Relaxed structures from a DFT study of these cases:
- methylsilane adsorbed on amorphous Al2O3 with 7.2 OH per nm²
- the reaction O-H* + SiH3Me → O-SiH2Me* + H2 (SiH3Me = methylsilane) on amorphous Al2O3 with 7.2 OH per nm²
- the reaction SiH3Me → SiH2Me* + H* (SiH3Me = methylsilane) on amorphous Al2O3 with 7.2 OH per nm²

They can include metastable forms and reference structures, such as a clean host or a free molecule. Learned potentials proposed many of the starting structures, and made any amorphous part.

A slab (Al36CH18O61Si), relaxed in r2SCAN+rVV10 with the first 52 atoms held:
117
Lattice="10.3634 0 0 -0.0736 10.699 0 0 0 30" pbc="T T F"
H 0.559 4.656 6
H 9.607 0.713 6.198
H 5.632 10.403 6.731
O 0.467 5.129 6.828
O 9.748 10.666 6.761
H 9.216 6.821 7.071
O 5.081 10.394 7.52
H 5.85 3.325 7.611
H 1.074 0.032 7.696
O 8.667 6.339 7.703
O 9.895 2.857 7.856
O 7.309 9.059 7.923
O 7.394 1.112 8.008
O 5.21 2.731 8.013
O 2.407 3.369 8.13
Al 9.449 4.684 8.081
Al 1.776 5.05 8.104
O 2.843 6.349 8.106
Al 8.641 10.293 8.097
O 1.708 0.529 8.281
Al 1.059 2.227 8.485
Al 5.694 1.061 8.626
O 7.882 4.029 8.639
O 9.609 8.793 8.656
Al 8.473 2.212 8.85
Al 5.698 9.097 8.78
Al 8.071 7.672 8.858
O 3.776 9.044 9.201
Al 3.864 3.176 9.336
O 0.419 4.942 9.326
O 9.387 0.712 9.424
Al 3.141 7.388 9.432
O 4.031 1.361 9.509
O 6.329 7.542 9.528
Al 2.936 10.63 9.5
O 5.972 10.427 9.972
Al 6.879 4.149 10.114
O 0.801 2.328 10.245
O 5.134 4.168 10.174
Al 10.305 8.272 10.16
O 1.593 7.613 10.329
O 9.011 7.104 10.36
O 7.605 2.534 10.503
O 2.728 4.054 10.619
Al 0.226 0.58 10.739
O 4.096 6.629 10.674
Al 0.954 4.024 10.782
O 1.936 10.629 10.955
O 7.274 5.504 11.122
Al 5.875 6.843 11.183
O 9.971 9.604 11.252
Al 4.009 4.947 11.604
Al 5.889 10.114 11.644
Al 8.893 5.938 11.697
O 10.056 4.549 11.952
Al 8.007 1.815 12.089
Al 1.979 7.266 12.084
O 9.741 1.335 12.199
O 6.381 8.444 12.204
O 4.383 10.517 12.501
O 6.889 0.543 12.58
O 2.477 5.65 12.566
O 5.231 5.973 12.623
O 0.252 7.417 12.647
Al 2.545 10.39 12.692
O 4.501 3.567 12.767
Al 10.086 9.119 12.899
O 2.713 8.529 13.076
O 7.609 3.123 13.169
O 2.295 1.423 13.313
O 8.612 5.933 13.508
O 0.863 10.225 13.544
Al 0.383 1.21 13.7
Al 3.48 2.58 13.821
Al 5.995 3.316 13.782
Al 9.697 4.37 13.801
Al 7.067 8.5 13.894
Al 5.33 0.218 14.048
O 8.82 8.594 13.981
O 0.31 2.919 14.341
Al 2.275 5.351 14.308
Al 5.122 6.139 14.328
O 5.048 1.897 14.486
O 0.559 5.53 14.516
Al 9.938 7.045 14.453
H 1.261 3.25 14.659
O 2.617 3.732 14.796
O 6.503 7.121 14.807
O 6.608 9.981 14.8
O 9.352 0.944 14.871
O 6.03 4.701 14.912
O 3.483 6.571 14.884
O 3.869 9.983 14.91
Al 2.824 8.333 14.953
Al 7.624 5.604 15.058
O 0.944 8.045 15.193
O 8.66 4.132 15.315
Al 8.076 0.012 15.661
Al 9.144 2.507 15.828
H 0.685 8.61 15.932
H 3.87 10.074 15.88
O 8.883 6.651 15.964
O 7.524 1.651 16.262
O 2.997 8.637 16.697
O 8.541 9.686 16.923
H 6.992 1.845 17.033
O 10.053 2.39 17.279
H 0.252 5.279 17.3
H 2.865 7.928 17.324
Si 9.419 6.146 17.458
H 0.268 3.092 17.57
H 9.101 10.114 17.575
H 8.303 5.338 18.023
H 0.29 8.153 18.242
C 9.852 7.516 18.624
H 8.988 8.142 18.838
H 10.206 7.066 19.556

A slab (Al36CH18O61Si), relaxed in r2SCAN+rVV10 with the first 52 atoms held:
117
Lattice="10.3634 0 0 -0.0736 10.699 0 0 0 30" pbc="T T F"
H 0.559 4.656 6
H 9.607 0.713 6.198
H 5.632 10.403 6.731
O 0.467 5.129 6.828
O 9.748 10.666 6.761
H 9.216 6.821 7.071
O 5.081 10.394 7.52
H 5.85 3.325 7.611
H 1.074 0.032 7.696
O 8.667 6.339 7.703
O 9.895 2.857 7.856
O 7.309 9.059 7.923
O 7.394 1.112 8.008
O 5.21 2.731 8.013
O 2.407 3.369 8.13
Al 9.449 4.684 8.081
Al 1.776 5.05 8.104
O 2.843 6.349 8.106
Al 8.641 10.293 8.097
O 1.708 0.529 8.281
Al 1.059 2.227 8.485
Al 5.694 1.061 8.626
O 7.882 4.029 8.639
O 9.609 8.793 8.656
Al 8.473 2.212 8.85
Al 5.698 9.097 8.78
Al 8.071 7.672 8.858
O 3.776 9.044 9.201
Al 3.864 3.176 9.336
O 0.419 4.942 9.326
O 9.387 0.712 9.424
Al 3.141 7.388 9.432
O 4.031 1.361 9.509
O 6.329 7.542 9.528
Al 2.936 10.63 9.5
O 5.972 10.427 9.972
Al 6.879 4.149 10.114
O 0.801 2.328 10.245
O 5.134 4.168 10.174
Al 10.305 8.272 10.16
O 1.593 7.613 10.329
O 9.011 7.104 10.36
O 7.605 2.534 10.503
O 2.728 4.054 10.619
Al 0.226 0.58 10.739
O 4.096 6.629 10.674
Al 0.954 4.024 10.782
O 1.936 10.629 10.955
O 7.274 5.504 11.122
Al 5.875 6.843 11.183
O 9.971 9.604 11.252
Al 4.009 4.947 11.604
Al 5.888 10.115 11.643
Al 8.892 5.934 11.694
O 10.058 4.549 11.954
Al 8.008 1.815 12.089
Al 1.988 7.268 12.083
O 9.74 1.331 12.208
O 6.379 8.446 12.202
O 4.385 10.526 12.498
O 6.889 0.545 12.58
O 2.477 5.65 12.567
O 5.233 5.97 12.62
O 0.265 7.423 12.656
Al 2.547 10.394 12.691
O 4.502 3.567 12.768
Al 10.09 9.125 12.898
O 2.725 8.533 13.07
O 7.61 3.123 13.169
O 2.297 1.426 13.316
O 8.618 5.936 13.504
O 0.869 10.227 13.54
Al 0.386 1.207 13.711
Al 3.481 2.583 13.825
Al 5.997 3.318 13.782
Al 9.697 4.372 13.807
Al 7.07 8.505 13.891
Al 5.335 0.224 14.044
O 8.822 8.602 13.973
O 0.305 2.918 14.343
Al 2.274 5.353 14.31
Al 5.122 6.14 14.324
Al 9.951 7.048 14.446
O 5.051 1.902 14.49
O 0.557 5.525 14.531
H 1.254 3.249 14.664
O 2.618 3.735 14.797
O 6.499 7.126 14.799
O 6.61 9.986 14.798
O 9.374 0.933 14.912
O 6.033 4.705 14.912
O 3.488 6.57 14.88
Al 2.837 8.336 14.945
O 3.873 9.989 14.906
Al 7.628 5.61 15.047
O 0.967 8.044 15.184
O 8.653 4.139 15.318
Al 8.073 0.009 15.675
Al 9.147 2.518 15.84
O 8.865 6.69 15.933
H 3.871 10.079 15.876
H 0.772 8.463 16.032
O 7.526 1.651 16.265
O 3.016 8.629 16.692
O 8.445 9.647 16.949
H 6.966 1.852 17.015
O 10.064 2.44 17.286
H 2.887 7.923 17.323
Si 9.225 6.689 17.548
H 0.148 3.211 17.631
H 9.054 10.001 17.601
H 10.197 7.772 17.843
H 9.914 5.409 17.878
H 7.123 7.737 18.221
H 6.995 5.966 18.307
C 7.646 6.823 18.505
H 7.833 6.843 19.581

A slab (Al36CH20O61Si), relaxed in r2SCAN+rVV10 with the first 52 atoms held:
119
Lattice="10.3634 0 0 -0.0736 10.699 0 0 0 30" pbc="T T F"
H 0.559 4.656 6
H 9.607 0.713 6.198
H 5.632 10.403 6.731
O 0.467 5.129 6.828
O 9.748 10.666 6.761
H 9.216 6.821 7.071
O 5.081 10.394 7.52
H 5.85 3.325 7.611
H 1.074 0.032 7.696
O 8.667 6.339 7.703
O 9.895 2.857 7.856
O 7.309 9.059 7.923
O 7.394 1.112 8.008
O 5.21 2.731 8.013
O 2.407 3.369 8.13
Al 9.449 4.684 8.081
Al 1.776 5.05 8.104
O 2.843 6.349 8.106
Al 8.641 10.293 8.097
O 1.708 0.529 8.281
Al 1.059 2.227 8.485
Al 5.694 1.061 8.626
O 7.882 4.029 8.639
O 9.609 8.793 8.656
Al 8.473 2.212 8.85
Al 5.698 9.097 8.78
Al 8.071 7.672 8.858
O 3.776 9.044 9.201
Al 3.864 3.176 9.336
O 0.419 4.942 9.326
O 9.387 0.712 9.424
Al 3.141 7.388 9.432
O 4.031 1.361 9.509
O 6.329 7.542 9.528
Al 2.936 10.63 9.5
O 5.972 10.427 9.972
Al 6.879 4.149 10.114
O 0.801 2.328 10.245
O 5.134 4.168 10.174
Al 10.305 8.272 10.16
O 1.593 7.613 10.329
O 9.011 7.104 10.36
O 7.605 2.534 10.503
O 2.728 4.054 10.619
Al 0.226 0.58 10.739
O 4.096 6.629 10.674
Al 0.954 4.024 10.782
O 1.936 10.629 10.955
O 7.274 5.504 11.122
Al 5.875 6.843 11.183
O 9.971 9.604 11.252
Al 4.009 4.947 11.604
Al 5.918 10.116 11.646
Al 8.889 5.936 11.707
O 10.041 4.538 11.952
Al 8.035 1.831 12.086
Al 2.014 7.273 12.069
O 9.754 1.335 12.201
O 6.391 8.428 12.208
O 4.405 10.532 12.485
O 6.903 0.573 12.578
O 2.469 5.65 12.573
O 5.238 5.97 12.624
O 0.299 7.449 12.646
O 4.516 3.548 12.745
Al 2.566 10.401 12.677
Al 10.105 9.138 12.902
O 2.773 8.54 13.032
O 7.68 3.144 13.203
O 2.305 1.443 13.312
O 8.65 6 13.508
O 0.896 10.237 13.518
Al 0.413 1.219 13.691
Al 3.494 2.595 13.831
Al 6.015 3.314 13.751
Al 9.534 4.388 13.823
Al 7.077 8.393 13.893
Al 5.348 0.212 14.031
O 8.832 8.623 14
Al 2.247 5.353 14.316
Al 5.142 6.104 14.33
O 0.23 2.925 14.362
Al 9.976 7.022 14.367
O 5.078 1.891 14.479
H 1.17 3.275 14.65
O 0.52 5.492 14.576
O 6.611 9.925 14.75
O 2.595 3.731 14.789
O 9.406 0.886 14.878
O 5.918 4.62 14.935
O 3.5 6.56 14.866
O 6.525 7.061 14.896
Al 2.874 8.325 14.892
O 3.88 9.991 14.891
O 1.02 8.052 15.084
O 8.609 4.141 15.415
Al 8.053 10.603 15.557
Al 7.372 5.453 15.657
Al 9.18 2.476 15.838
H 3.864 10.058 15.863
H 0.92 8.339 16
O 9.135 6.951 16.146
O 7.633 1.485 16.334
H 8.792 7.921 16.377
O 2.975 8.607 16.665
O 8.521 9.35 16.707
H 6.916 1.742 16.914
H 7.108 5.606 17.222
H 3.136 7.858 17.237
O 10.117 2.369 17.276
H 0.552 2.879 17.399
H 0.985 6.531 17.382
Si 9.892 6.313 17.564
H 8.83 9.617 17.575
H 9.61 4.88 17.683
C 9.282 7.297 19.014
H 8.199 7.421 18.978
H 9.76 8.276 19.084
H 9.525 6.755 19.931
